Relaxed structures: amorphous Si57La37Y6 oxynitride with 38% N

A learned potential made each cell by melting and quenching, and DFT then relaxed it at 0 K.

A cell of the glass, with its volume free (La15N23O37Si23Y2), relaxed in r2SCAN+rVV10:
100
Lattice="11.0781 0 0 0 11.0781 0 0 0 11.0781" pbc="T T T"
Si 2.136 3.069 0.102
N 3.313 8.146 0.097
N 3.172 10.956 0.113
La 9.892 2.292 0.151
O 0.262 8.553 0.246
Y 5.282 3.13 0.374
O 1.075 4.264 0.387
Si 4.812 10.857 0.474
N 7.272 4.266 0.622
La 10.512 6.052 0.939
N 6.042 7.225 0.921
Si 7.745 7.636 0.956
Si 1.79 8.416 1.026
N 7.79 9.38 1.077
O 1.595 6.755 1.246
N 5.23 1.161 1.322
O 4.545 4.938 1.345
Si 4.533 8.138 1.294
O 2.836 2.694 1.516
N 5.046 9.693 1.748
Si 5.49 6.061 2.051
O 10.602 1.077 2.22
O 8.798 7.298 2.194
Si 7.441 4.089 2.294
N 1.642 9.518 2.332
Si 6.681 9.719 2.437
La 10.338 9.66 2.36
Y 2.97 0.55 2.453
O 9.075 4.064 2.524
La 2.401 5.014 2.605
N 4.279 7.077 2.729
Si 6.046 1.276 2.831
N 6.526 2.885 2.946
O 6.68 5.453 3.024
N 7.126 0.048 3.183
N 11.076 5.449 3.449
O 6.707 8.538 3.545
Si 11.017 1.369 3.806
O 1.487 0.87 4.032
O 4.816 1.116 3.998
Si 9.94 4.267 3.976
N 2.062 7.064 4.325
Si 3.684 7.378 4.317
O 3.132 3.775 4.389
O 10.68 8.078 4.355
N 10.725 2.867 4.452
O 10.212 0.042 4.563
Si 0.467 6.655 4.57
La 8.284 7.229 4.705
O 3.945 8.878 4.883
La 5.217 3.456 4.981
O 8.902 4.885 5.09
La 1.616 9.524 5.136
O 4.413 6.259 5.293
La 5.95 10.161 5.334
O 8.428 9.4 5.613
Si 9.169 10.802 5.813
La 1.538 3.746 5.944
O 7.988 0.786 6.115
N 0.263 5.993 6.166
O 6.484 7.313 6.341
O 3.173 10.916 6.452
Si 5.204 6.348 6.734
N 5.592 4.743 7.004
N 1.052 1.624 7.117
O 3.614 2.575 7.066
Si 2.65 1.143 7.237
O 10.177 10.703 7.163
Si 1.301 6.632 7.375
N 1.701 8.278 7.425
La 9.538 5.093 7.599
O 2.457 5.463 7.576
O 5.909 10.014 7.647
O 7.849 3.305 7.679
O 8.999 7.24 7.691
Si 0.018 0.717 8.112
O 4.636 7.137 8.101
Si 6.471 4 8.191
La 7.556 1.019 8.337
La 3.664 9.412 8.368
La 7.055 7.994 8.545
N 3.25 1.005 8.849
Si 4.006 2.558 8.776
O 9.954 1.585 8.914
O 0.503 6.38 8.897
N 5.674 2.722 9.034
La 10.676 8.664 8.959
O 7.026 5.249 9.173
N 0.906 10.746 9.174
O 8.357 9.827 9.505
La 2.825 5.989 9.845
N 3.296 3.527 10.007
Si 2.111 0.472 10.053
O 9.44 4.471 10.178
O 5.97 10.477 10.391
Si 7.997 5.217 10.514
O 1.247 1.772 10.702
N 8.442 6.865 10.704
Si 7.607 10.419 10.826
O 8.097 0.871 10.987

A cell of the glass, with its volume free (La14N23O37Si23Y3), relaxed in r2SCAN+rVV10:
100
Lattice="11.1458 0 0 0 11.1458 0 0 0 11.1458" pbc="T T T"
La 0.57 2.955 0.001
O 2.006 4.952 0.099
Si 4.879 7.083 0.14
Si 2.657 9.162 0.053
N 10.626 0.544 0.264
O 3.358 7.736 0.639
Y 3.858 1.21 0.81
O 10.785 6.783 0.987
La 8.366 0.929 1.305
N 8.148 3.622 1.262
La 8.443 6.394 1.337
O 3.011 10.26 1.271
N 5.773 7.001 1.577
O 1.631 1.767 1.905
O 0.302 4.45 2.012
Y 1.748 6.081 1.986
O 6.204 0.305 2.225
La 0.631 10.535 2.173
N 4.704 2.376 2.574
N 3.855 5.106 2.705
O 1.077 8.225 2.726
La 5.442 9.283 2.66
Si 7.833 3.844 2.906
Si 5.273 5.96 2.852
O 6.636 5.044 3.121
O 9.503 10.875 3.121
Si 5.973 1.546 3.34
Si 1.262 2.188 3.471
Si 3.996 3.611 3.538
Si 10.705 4.535 3.478
N 9.049 4.917 3.486
O 7.58 8.959 3.489
N 7.489 2.354 3.647
O 2.583 2.903 4.065
N 11.015 2.958 4.051
Si 0.316 7.76 4.092
Si 8.911 9.676 4.132
O 1.17 0.674 4.179
N 0.32 5.977 4.209
O 5.401 6.967 4.239
N 9.941 8.363 4.416
O 4.531 9.348 4.703
O 5.573 0.936 4.814
O 4.813 3.637 4.979
La 7.877 6.566 5.016
O 2.684 5.313 5.145
Y 9.963 1.303 5.18
N 1.493 7.927 5.347
La 3.319 0.743 5.515
Si 5.037 8.038 5.549
Si 1.414 6.16 5.566
O 8.837 10.458 5.58
La 6.669 2.696 6.21
O 6.464 8.131 6.332
Si 2.562 8.547 6.571
O 8.967 2.643 6.716
O 6.59 5.111 6.672
N 3.91 7.491 6.669
La 4.079 5.028 6.765
O 0.026 0.712 6.874
O 8.933 6.661 7.045
La 10.055 8.783 7.115
N 3.145 10.138 7.052
N 0.971 5.912 7.177
N 2.606 1.908 7.484
La 10.276 4.619 7.904
N 1.41 8.592 7.918
Si 1.05 1.411 7.992
O 6.85 0.9 8.149
N 5.036 2.837 8.384
La 6.979 6.611 8.421
Si 1.143 6.999 8.485
Si 2.296 9.98 8.553
La 9.246 1.372 8.73
N 0.186 2.65 8.728
O 7.807 8.808 8.733
Si 3.386 2.664 8.787
O 2.942 4.291 8.833
La 5.503 9.896 8.759
N 1.287 0.087 9.135
N 9.968 10.129 9.2
Si 6.013 1.807 9.254
O 2.513 6.713 9.34
N 10.866 6.92 9.379
N 3.397 9.621 9.786
Si 8.616 9.489 9.976
O 7.224 2.573 10.104
O 9.487 3.602 10.067
Si 2.983 5.351 10.059
O 5.669 7.952 10.181
Si 0.107 10.621 10.22
O 5.283 0.779 10.275
O 2.933 2.278 10.329
O 7.627 5.384 10.405
O 4.513 5.646 10.559
Si 8.052 3.849 10.775
Si 10.829 7.752 10.838
O 7.703 10.556 10.762
O 9.221 8.356 11.05
N 0.852 9.129 11.02

A cell of the glass, with its volume free (La15N23O37Si23Y2), relaxed in r2SCAN+rVV10:
100
Lattice="11.1791 0 0 0 11.1791 0 0 0 11.1791" pbc="T T T"
La 3.097 7.567 0.032
N 0.274 2.977 0.071
La 8.559 4.462 0.251
O 10.344 5.945 0.291
La 1.294 10.461 0.397
Si 6.742 7.036 0.747
O 8.016 8.133 0.661
Si 1.851 2.89 0.821
La 4.939 4.268 0.825
O 10.351 0.722 0.955
Si 11.019 7.247 1.013
O 5.55 8.152 1.012
N 7.556 0.861 1.112
O 3.848 10.256 1.403
N 2.153 1.305 1.548
O 3.931 6.196 1.521
O 1.35 6.887 1.516
O 4.884 1.435 1.784
Si 9.035 0.48 1.947
O 7.182 5.928 1.888
Si 3.536 0.53 2.1
Si 8.581 8.518 2.126
O 1.593 3.775 2.23
Si 6.431 1.274 2.373
N 10.109 7.731 2.422
N 9.197 10.062 2.417
O 9.26 4.053 2.734
N 0.91 9.91 2.834
N 6.811 2.833 3.007
O 4.37 4.066 3.105
Y 0.289 2.257 3.257
La 2.575 5.691 3.3
O 7.526 8.207 3.34
La 5.227 9.029 3.262
Si 10.576 9.279 3.271
O 6.451 0.013 3.374
N 9.236 1.405 3.382
Si 8.459 2.906 3.616
O 3.378 11.118 3.681
Si 5.653 3.715 3.987
La 8.474 5.944 4.098
Si 1.779 10.606 4.092
O 1.283 0.863 4.638
O 3.8 7.768 4.568
O 6.333 5.01 4.727
O 0.561 5.801 4.852
N 10.083 9.226 4.878
La 8.178 10.591 5.07
O 5.246 2.698 5.194
O 0.084 3.216 5.227
O 8.443 3.462 5.152
O 1.991 9.521 5.321
O 5.816 9.574 5.401
O 2.548 4.199 5.505
Si 0.943 4.486 5.749
Si 3.123 8.423 5.884
La 3.3 1.725 5.985
La 0.065 7.772 6.184
O 9.444 6.044 6.404
O 2.284 7.222 6.558
La 6.443 3.704 6.919
Si 5.403 10.03 6.896
O 10.659 0.653 7.228
La 9.774 2.731 7.183
N 3.861 9.231 7.208
N 5.139 0.475 7.327
N 7.691 1.773 7.316
O 0.794 4.582 7.398
N 7.168 10.073 7.489
La 3.368 5.403 7.616
O 4.191 3.169 7.781
N 2.241 0.451 7.955
Si 6.755 0.571 8.008
Si 9.252 6.214 8.007
O 5.562 5.886 8.095
Si 0.579 0.092 8.23
N 7.92 7.178 8.259
Si 2.74 10.001 8.406
N 0.813 9.533 8.455
O 10.594 7.132 8.552
Si 7.718 8.871 8.605
O 9.302 4.806 8.814
Si 6.454 6.801 9.122
O 9.26 9.317 9.13
N 6.234 8.495 9.44
Si 10.761 8.622 9.367
La 3.974 1.647 9.472
O 2.483 6.229 9.548
N 6.495 0.585 9.722
O 0.164 0.658 9.788
La 0.647 4.937 9.848
N 3.365 9.994 9.973
N 8.984 2.169 10.225
N 6.558 5.988 10.613
Si 7.451 1.612 10.678
Si 10.476 1.714 10.771
Y 5.49 9.989 10.832
O 6.56 2.984 10.876
N 2.998 3.39 10.864
N 0.105 8.422 10.952

A cell of the glass, with its volume free (La15N22O38Si22Y3), relaxed in r2SCAN+rVV10:
100
Lattice="11.1441 0 0 0 11.1441 0 0 0 11.1441" pbc="T T T"
N 10.803 7.549 0.023
La 1.455 3.51 0.069
O 3.864 3.574 0.235
O 6.176 1.943 0.37
Si 6.959 3.365 0.385
O 3.126 10.708 0.405
N 4.447 6.351 0.492
La 2.088 7.249 0.49
La 8.917 6.243 0.59
Si 10.602 9.12 0.635
O 9.167 0.898 0.852
Si 7.67 9.203 0.899
Si 9.615 2.451 0.961
N 6.778 7.719 0.988
Si 4.543 4.774 1.098
O 6.176 4.523 1.192
O 8.232 3.276 1.427
O 1.218 1.025 1.51
O 1.404 5.346 1.457
O 0.888 9.541 1.465
N 9.246 9.085 1.712
O 6.967 10.415 1.694
Si 2.011 10.739 1.665
La 5.301 0.6 2.306
N 10.49 2.777 2.343
N 4.213 4.94 2.769
O 9.211 5.919 2.771
Y 5.259 7.103 2.76
O 3.072 7.856 2.761
Si 0.658 1.891 2.862
N 2.988 10.657 3.028
O 1.933 2.895 3.093
La 9.028 11.058 3.165
La 1.929 5.198 3.602
N 5.441 2.421 3.785
La 8.693 3.933 3.79
Si 3.113 9.144 3.846
Si 5.09 4.051 3.935
O 4.814 9.025 4.105
N 0.385 0.866 4.165
O 6.344 5.224 4.222
Y 9.592 7.525 4.193
O 6.819 10.802 4.169
N 7.063 7.845 4.265
La 3.023 1.599 4.817
Si 6.333 9.324 4.752
N 0.402 6.589 4.923
O 9.503 9.591 5.122
Si 6.998 6.445 5.225
N 2.112 8.929 5.192
O 4.087 4.161 5.292
O 7.926 2.382 5.446
O 3.263 6.672 5.482
N 10.459 3.109 5.569
Si 0.065 1.521 5.694
Si 1.668 7.374 5.757
O 4.124 0.033 5.872
N 8.474 5.957 5.865
La 6.166 1.078 6.229
O 6.435 9.654 6.317
O 5.867 6.577 6.447
N 9.813 0.776 6.547
Si 9.164 2.393 6.51
Si 9.829 10.198 6.617
N 1.421 1.473 6.711
La 10.565 5.155 6.825
Si 4.252 6.854 6.81
Si 4.449 4.011 6.924
O 0.164 9.737 7.145
O 6.033 3.803 7.16
La 2.531 10.12 7.206
N 3.791 2.554 7.393
N 1.416 6.878 7.443
O 4.191 8.268 7.536
O 1.537 4.098 7.71
N 3.881 5.441 7.748
Si 2.136 2.507 7.826
N 8.991 3.203 7.939
O 8.89 9.652 7.863
Y 7.162 5.34 8.143
Si 2.219 5.584 8.251
La 6.297 9.351 8.517
O 6.668 0.649 8.553
La 10.856 8.216 8.902
O 9.428 5.489 9.129
O 4.133 10.752 9.126
O 2.183 2.099 9.401
Si 9.106 3.834 9.482
O 6.368 6.972 9.512
La 8.911 0.437 9.613
La 4.76 1.876 9.585
O 2.158 9.009 9.712
O 1.894 5.567 9.829
N 7.485 3.986 10.07
Si 3.468 9.779 10.231
O 10.547 10.089 10.449
O 7.783 9.617 10.46
N 10.13 3.086 10.612
O 4.7 8.751 10.62
Si 5.604 7.335 10.926

A cell of the glass, with its volume free (La15N23O37Si23Y2), relaxed in r2SCAN+rVV10:
100
Lattice="11.1749 0 0 0 11.1749 0 0 0 11.1749" pbc="T T T"
N 0.559 10.509 0
N 7.199 5.768 0.167
Y 4.818 7.025 0.393
La 1.784 1.597 0.509
Si 10.19 10.057 0.459
La 0.321 6.603 0.756
N 7.048 9.407 0.8
N 2.108 8.149 0.853
O 9.963 8.513 1.002
N 3.166 10.49 0.997
Si 4.861 3.651 1.174
O 4.064 5.112 1.288
Si 7.472 2.524 1.355
N 6.683 1.015 1.458
N 9.278 11.111 1.482
Si 7.567 10.698 1.722
Si 7.101 5.371 1.817
N 6.412 3.75 1.982
Si 2.974 9.087 2.022
O 8.92 2.537 2.083
N 3.719 2.827 2.117
O 0.271 1.497 2.217
O 4.294 8.238 2.346
O 6.279 6.61 2.446
Si 9.862 1.217 2.486
Si 3.137 4.468 2.627
N 1.463 4.619 2.586
O 8.514 5.396 2.622
La 8.747 7.78 2.855
N 10.987 6.905 3.169
O 7.469 10.371 3.388
O 2.197 9.475 3.542
La 5.291 1.474 3.569
Si 0.56 5.51 3.738
N 3.907 5.155 3.949
O 2.843 0.967 4.111
N 9.774 1.108 4.15
La 0.819 2.421 4.327
La 5.109 7.222 4.437
O 10.766 4.427 4.523
O 9.703 9.392 4.508
O 4.585 10.212 4.492
Si 2.914 10.597 4.55
O 7.273 2.262 4.714
La 8.437 4.422 4.768
Si 8.207 9.954 4.825
O 1.571 6.02 5.028
Y 0.362 8.239 4.986
O 7.429 8.494 5.104
Si 8.588 1.415 5.278
Si 2.994 5.138 5.369
N 6.839 5.939 5.708
O 2.661 3.598 5.766
O 9.385 6.788 5.801
N 7.945 11.139 6.003
Si 7.842 7.226 6.196
Si 4.479 10.134 6.228
N 2.781 10.422 6.235
O 9.353 2.477 6.314
O 3.86 6.064 6.4
O 5.284 0.379 6.614
O 0.761 1.842 6.644
N 5.029 8.713 6.859
N 0.723 8.103 7.13
La 3.014 1.806 7.185
Si 6.827 0.266 7.352
Si 10.56 2.204 7.453
La 10.654 6.127 7.838
N 7.552 7.695 7.788
La 5.849 5.452 7.897
O 7.286 1.639 8.02
La 2.925 7.643 8.04
O 4.885 3.321 8.118
O 1.736 5.468 8.115
O 10.225 0.773 8.185
Si 6.169 8.695 8.159
N 10.566 3.554 8.431
La 0.087 9.755 8.602
N 6.734 10.273 8.57
O 7.827 4.822 8.87
O 4.318 1.098 9.511
Si 4.338 2.722 9.528
N 2.683 3.098 9.548
Si 2.316 4.758 9.459
N 5.447 8.034 9.599
O 2.403 9.504 9.554
O 10.517 7.514 9.657
La 8.608 1.088 9.754
O 3.477 5.847 9.903
Si 10.825 3.71 10.065
La 8.159 8.018 10.232
O 9.378 10.077 10.178
Si 8.072 4.628 10.429
O 0.948 4.728 10.462
La 5.229 10.435 10.65
O 9.699 4.777 10.729
O 10.858 2.298 10.818
O 5.167 3.287 10.812
O 7.805 3.055 10.975
Si 2.001 9.635 11.141

A cell of the glass, with its volume free (La15N23O37Si23Y2), relaxed in r2SCAN+rVV10:
100
Lattice="11.1051 0 0 0 11.1051 0 0 0 11.1051" pbc="T T T"
N 7.214 0.254 0.112
Si 10.026 2.806 0.221
O 2.332 5.572 0.157
N 10.055 1.177 0.342
O 8.495 5.763 0.277
La 6.297 6.788 0.273
O 3.434 2.626 0.42
N 5.696 9.117 0.443
Si 1.995 9.288 0.4
O 0.174 3.652 0.801
N 9.504 9.908 0.788
La 9.917 7.548 0.93
Si 10.886 10.938 0.988
La 5.778 2.004 1.14
O 8.605 3.324 1.109
O 1.302 7.98 1.181
O 5.051 4.793 1.424
Si 2.316 6.663 1.392
N 3.119 10.003 1.384
O 3.839 7.352 1.484
Si 4.449 8.979 1.616
Y 2.203 3.684 1.955
La 7.366 9.958 2.333
O 0.419 0.171 2.493
O 7.917 7.564 2.537
N 1.586 5.8 2.634
O 4.127 1.393 3.026
Si 4.972 4.761 3.05
La 9.969 4.073 3.099
O 7.096 1.03 3.17
N 5.07 9.237 3.166
O 0.74 2.71 3.301
N 10.257 6.692 3.397
O 5.922 3.361 3.516
N 3.581 4.021 3.741
La 2.888 10.482 3.706
Si 0.107 1.253 3.784
O 5.749 5.949 3.788
Si 0.798 6.672 3.845
Si 8.893 7.564 3.881
N 9.605 1.614 4.078
Si 4.452 2.594 4.058
O 1.641 7.993 4.313
N 9.054 9.162 4.325
Si 8.018 1.292 4.478
N 1.15 0.743 5.03
La 5.641 8.013 5.036
O 8.017 6.854 5.192
O 9.455 4.51 5.29
O 0.786 5.754 5.333
O 7.67 11.025 5.508
O 4.42 2.142 5.611
O 7.471 2.323 5.619
La 6.83 4.525 5.617
Si 8.858 9.897 5.789
O 3.997 9.962 5.837
Si 10.53 5.266 6.259
Y 2.285 7.366 6.342
N 4.36 6.62 6.382
O 10.067 10.806 6.444
Si 0.578 0.055 6.459
La 2.191 2.822 6.636
Si 8.431 7.174 6.82
N 1.398 9.77 7.011
La 5.777 0.664 7.071
N 8.412 8.901 7.118
O 0.11 4.109 7.217
N 9.965 6.578 7.155
Si 3.057 10.09 7.19
O 0.599 1.27 7.59
N 6.86 7.074 7.628
La 9.358 2.19 7.746
O 8.055 4.203 7.688
O 3.415 0.445 7.831
N 5.433 4.49 7.787
Si 5.293 6.233 7.762
O 3.559 8.743 7.953
O 6.833 2.107 8.424
O 2.128 6.639 8.457
Si 7.25 8.647 8.493
Si 6.75 3.748 8.576
La 10.504 9.088 8.793
N 6.209 9.934 8.764
O 2.387 3.221 8.857
Si 3.305 7.61 9.109
O 9.206 11.086 9.216
La 0.406 5.194 9.446
N 4.715 6.723 9.356
O 8.11 8.217 9.81
N 9.505 3.536 9.884
La 4.025 4.391 10.021
O 10.896 7.244 10.032
La 2.589 1.014 10.067
N 6.653 4.108 10.263
O 2.709 8.539 10.258
Si 5.968 10.42 10.404
O 4.787 0.478 10.46
Si 8.829 0.05 10.808
Si 8.23 4.269 10.816
N 0.903 10.41 10.921
